Relaxed surfaces of YInTiO5 (Pnma)

Miller indices refer to the conventional cell with roughly a = 10.2 Å, b = 3.6 Å, c = 11.0 Å. A slab's termination, or an adsorbate's site, needn't be the most stable one. Unless it was free, the lattice is the bulk crystal's, which may come from another functional.

A (210) slab (16 In, 80 O, 16 Ti and 16 Y atoms), relaxed in r2SCAN:
128
Lattice="11.2284 0 0 0 12.4709 0 0 0 25.9446" pbc="T T F"
O 3.034 5.978 7.286
O 2.58 12.213 7.286
O 9.862 5.645 7.739
O 6.981 11.881 7.739
O 7.165 2.651 7.862
O 6.061 5.744 7.864
O 9.677 8.887 7.862
O 10.781 11.979 7.864
Ti 4.306 5.215 8.228
Ti 1.308 11.45 8.228
O 1.015 2.726 8.257
O 4.599 8.961 8.257
Y 3.039 1.564 8.544
Y 8.005 4.634 8.487
Y 2.575 7.799 8.544
Y 8.838 10.87 8.487
Ti 6.922 1.115 8.66
In 0.339 4.677 8.712
Ti 9.92 7.35 8.66
In 5.275 10.913 8.712
In 10.609 1.526 8.836
In 6.234 7.761 8.836
O 5.031 0.584 8.951
O 0.583 6.819 8.951
O 3.8 3.651 9.058
O 1.814 9.886 9.058
O 8.717 0.624 9.189
O 8.125 6.859 9.189
O 9.875 3.567 9.549
O 6.968 9.802 9.549
O 1.5 0.189 9.587
O 4.114 6.424 9.587
O 6.808 1.568 10.616
O 10.034 7.803 10.616
O 7.28 4.642 10.684
O 9.563 10.878 10.684
O 3.144 1.573 10.805
O 1.081 4.765 10.818
O 2.47 7.809 10.805
O 4.533 11.001 10.818
O 10.817 1.329 10.96
O 6.026 7.564 10.96
Ti 1.408 0.933 11.351
Y 3.145 3.753 11.398
Ti 4.206 7.169 11.351
Y 2.469 9.988 11.398
Y 8.701 0.432 11.466
In 4.995 0.578 11.472
Y 8.142 6.668 11.466
In 0.619 6.813 11.472
In 10.558 3.568 11.644
In 6.284 9.803 11.644
Ti 6.961 3.204 11.687
Ti 9.881 9.44 11.687
O 5.133 2.839 12.105
O 0.481 9.074 12.105
O 8.666 2.566 12.171
O 8.177 8.801 12.171
O 10.044 5.653 12.336
O 3.894 5.75 12.343
O 6.798 11.888 12.336
O 1.72 11.986 12.343
O 1.378 2.517 12.38
O 4.236 8.753 12.38
O 9.508 0.485 13.602
O 4.43 0.583 13.609
O 6.993 3.718 13.565
O 7.334 6.721 13.602
O 1.184 6.818 13.609
O 9.85 9.954 13.565
O 10.747 3.397 13.84
O 3.052 3.67 13.774
O 6.095 9.632 13.84
O 2.563 9.905 13.774
In 4.944 2.668 14.301
Ti 1.347 3.031 14.258
In 0.67 8.903 14.301
Ti 4.267 9.267 14.258
Y 8.759 2.483 14.547
In 10.61 5.658 14.472
Y 3.087 5.803 14.479
Y 8.084 8.718 14.547
In 6.233 11.893 14.472
Y 2.527 12.039 14.479
Ti 7.022 5.302 14.594
Ti 9.82 11.538 14.594
O 5.203 4.907 14.985
O 0.411 11.142 14.985
O 6.695 1.47 15.126
O 8.758 4.662 15.14
O 10.147 7.706 15.126
O 8.085 10.897 15.14
O 1.666 1.593 15.26
O 1.194 4.668 15.329
O 3.949 7.829 15.26
O 4.42 10.903 15.329
O 4.26 2.669 16.396
O 7.115 6.047 16.357
O 1.354 8.904 16.396
O 9.728 12.282 16.357
O 3.103 5.612 16.756
O 2.511 11.847 16.756
O 9.414 2.585 16.887
O 7.429 8.82 16.887
O 10.645 5.652 16.993
O 6.198 11.887 16.993
In 4.995 4.71 17.109
In 0.62 10.945 17.109
In 5.953 1.558 17.233
In 10.889 7.794 17.233
Ti 1.308 5.121 17.284
Ti 4.306 11.356 17.284
Y 8.653 4.672 17.4
Y 8.189 10.907 17.4
Y 2.391 1.601 17.458
Y 3.223 7.837 17.458
Ti 9.92 1.02 17.717
O 6.63 3.51 17.688
Ti 6.922 7.256 17.717
O 10.213 9.745 17.688
O 0.447 0.491 18.081
O 1.551 3.584 18.083
O 5.167 6.727 18.081
O 4.063 9.82 18.083
O 4.248 0.59 18.206
O 1.367 6.826 18.206
O 8.648 0.258 18.659
O 8.195 6.493 18.659

A (101) slab (8 In, 40 O, 8 Ti and 8 Y atoms), relaxed in r2SCAN:
64
Lattice="3.6206 0 0 0 15.1383 0 0 0 31.0173" pbc="T T F"
O 2.715 10.153 7.62
Ti 0.905 10.506 8.123
O 0.905 12.303 8.233
O 0.905 14.904 8.797
Y 2.715 13.542 8.936
O 0.905 2.947 9.613
O 2.715 6.142 9.566
O 0.905 9.975 9.834
Ti 0.905 1.137 10.024
In 2.715 4.112 10.361
Y 0.905 7.081 10.411
O 2.715 1.193 10.456
O 2.715 12.587 10.875
O 0.905 5.015 11.253
In 2.715 10.416 11.253
O 2.715 8.333 11.402
O 0.905 0.106 11.773
In 0.905 13.117 12.342
O 0.905 10.927 12.503
O 2.715 3.225 12.573
Y 2.715 0.983 12.832
O 0.905 7.191 12.796
In 0.905 4.487 13.22
Ti 2.715 7.484 13.205
O 2.715 13.818 13.386
O 2.715 5.709 14.008
O 2.715 8.88 14.327
O 0.905 1.148 14.362
O 0.905 12.611 14.722
Y 0.905 10.204 14.81
Ti 2.715 13.023 15.17
O 0.905 3.933 15.266
Ti 0.905 2.115 15.847
O 2.715 11.206 15.751
Y 2.715 4.934 16.207
O 2.715 2.528 16.295
O 0.905 6.259 16.69
O 2.715 13.991 16.656
O 0.905 9.43 17.009
O 0.905 1.32 17.631
Ti 0.905 7.654 17.812
In 2.715 10.651 17.798
O 2.715 7.947 18.221
Y 0.905 14.156 18.185
O 0.905 11.914 18.444
O 2.715 4.211 18.514
In 2.715 2.021 18.676
O 2.715 15.032 19.244
O 0.905 6.806 19.616
In 0.905 4.722 19.765
O 2.715 10.123 19.764
O 0.905 2.552 20.142
Y 2.715 8.057 20.607
O 0.905 13.946 20.561
In 0.905 11.026 20.657
Ti 2.715 14.001 20.993
O 2.715 5.164 21.184
O 2.715 12.191 21.404
O 0.905 8.996 21.451
Y 0.905 1.597 22.082
O 2.715 0.234 22.22
O 2.715 2.835 22.784
Ti 2.715 4.632 22.894
O 0.905 4.985 23.397

A (103) slab (12 In, 60 O, 12 Ti and 12 Y atoms), relaxed in r2SCAN:
96
Lattice="3.6206 0 0 0 32.4636 0 0 0 25.3086" pbc="T T F"
O 0.905 20.069 7.534
O 0.905 30.678 7.672
O 0.905 9.237 7.879
O 0.905 15.03 8.02
Ti 2.715 20.615 8.036
O 2.715 27.962 8.164
In 2.715 10.472 8.302
O 0.905 11.825 8.268
Y 2.715 31.71 8.332
Ti 2.715 15.028 8.632
O 0.905 25.069 8.638
O 2.715 22.192 8.746
O 0.905 3.586 8.812
O 0.905 6.198 8.827
In 0.905 28.885 8.825
O 0.905 0.593 9.083
O 2.715 16.815 9.132
Y 0.905 18.07 9.215
In 2.715 26.169 9.179
Y 2.715 4.762 9.342
Ti 0.905 7.92 9.256
O 2.715 8.475 9.548
O 2.715 19.54 9.459
O 2.715 30.203 9.838
Y 0.905 23.337 9.886
Ti 0.905 2.145 9.993
O 2.715 14.006 10.064
In 0.905 12.352 10.247
O 2.715 2.638 10.293
O 0.905 27.264 10.38
O 2.715 11.085 10.456
O 2.715 24.38 10.592
O 0.905 7.871 11.207
O 0.905 18.585 11.266
O 0.905 21.281 11.522
O 2.715 5.166 11.552
In 2.715 19.988 11.703
O 0.905 29.812 11.687
Ti 2.715 30.314 11.69
Y 2.715 9.117 11.807
O 0.905 2.176 11.997
O 0.905 13.1 12.18
O 0.905 23.893 12.303
O 0.905 15.768 12.415
O 2.715 31.951 12.395
Ti 2.715 24.529 12.461
Y 0.905 27.693 12.536
In 0.905 6.227 12.641
In 2.715 3.3 12.668
Y 2.715 14.297 12.772
Ti 0.905 17.461 12.847
O 0.905 10.039 12.913
O 2.715 26.222 12.893
O 2.715 18.097 13.005
O 2.715 28.89 13.129
O 2.715 7.35 13.311
Y 0.905 0.41 13.502
Ti 0.905 11.676 13.618
O 2.715 12.178 13.622
In 0.905 22.002 13.605
O 0.905 4.361 13.757
O 2.715 20.709 13.787
O 2.715 23.405 14.043
O 2.715 1.656 14.102
O 0.905 17.61 14.716
O 2.715 14.726 14.929
O 0.905 30.905 14.853
O 0.905 6.889 15.016
In 2.715 29.638 15.062
O 0.905 27.984 15.244
Ti 2.715 7.382 15.315
Y 2.715 18.653 15.423
O 0.905 11.787 15.47
O 0.905 1.052 15.76
O 0.905 22.45 15.85
Y 0.905 4.764 15.966
Ti 2.715 1.607 16.052
In 0.905 15.821 16.13
Y 2.715 23.92 16.094
O 2.715 8.934 16.226
O 0.905 25.176 16.176
O 2.715 3.329 16.481
O 2.715 5.94 16.496
In 2.715 13.105 16.484
O 0.905 19.798 16.562
O 2.715 16.921 16.67
Ti 0.905 26.963 16.677
Y 0.905 10.28 16.976
O 2.715 30.165 17.041
In 0.905 31.519 17.007
O 0.905 14.028 17.144
Ti 0.905 21.375 17.272
O 2.715 26.961 17.289
O 2.715 0.289 17.43
O 2.715 11.312 17.636
O 2.715 21.921 17.774

A (001) slab (8 In, 40 O, 8 Ti and 8 Y atoms), relaxed in r2SCAN with the first 24 atoms held:
64
Lattice="7.2412 0 0 0 10.1533 0 0 0 26.5284" pbc="T T F"
O 0.905 2.397 11.304
O 4.526 2.397 11.304
Y 2.715 3.772 11.258
Y 6.336 3.772 11.258
O 0.905 7.474 11.97
O 4.526 7.474 11.97
Y 2.715 8.848 12.016
Y 6.336 8.848 12.016
O 0.905 10.062 12.833
O 4.526 10.062 12.833
O 2.715 2.256 13.044
O 6.336 2.256 13.044
Ti 0.905 1.673 13.074
Ti 4.526 1.673 13.074
O 2.715 5.04 13.264
O 6.336 5.04 13.264
In 0.905 6.371 13.851
In 4.526 6.371 13.851
O 2.715 7.709 14.047
O 6.336 7.709 14.047
O 0.905 2.445 14.841
O 4.526 2.445 14.841
In 2.715 3.783 15.037
In 6.336 3.783 15.037
O 4.526 10.066 7.955
O 4.526 7.407 8.412
O 0.905 7.969 8.372
In 2.88 8.771 8.474
In 6.171 8.771 8.474
In 4.526 1.61 9.226
O 2.667 2.551 9.195
O 6.385 2.551 9.195
In 0.905 1.358 9.531
O 2.451 10.033 10.083
O 6.601 10.033 10.083
Ti 4.526 6.682 10.212
Ti 0.905 6.795 10.205
O 2.721 7.276 10.184
O 6.331 7.276 10.184
O 4.526 4.949 10.483
O 0.905 5.057 10.479
O 0.905 5.127 15.621
O 4.526 5.053 15.554
O 0.905 8.999 15.627
O 4.526 7.913 15.846
Ti 2.695 8.489 15.909
Ti 6.356 8.489 15.909
O 2.968 0.032 16.56
O 6.083 0.032 16.56
Y 0.905 1.029 16.68
Y 4.526 1.493 16.898
O 2.575 2.744 16.918
O 6.476 2.744 16.918
O 2.465 7.343 17.292
O 6.586 7.343 17.292
Y 4.526 6.255 17.408
Y 0.905 5.831 17.782
O 3.003 4.916 18.319
O 6.049 4.916 18.319
O 0.905 1.859 18.727
Ti 2.522 3.214 18.697
Ti 6.53 3.214 18.697
O 4.526 2.552 18.902
O 0.905 4.159 19.307
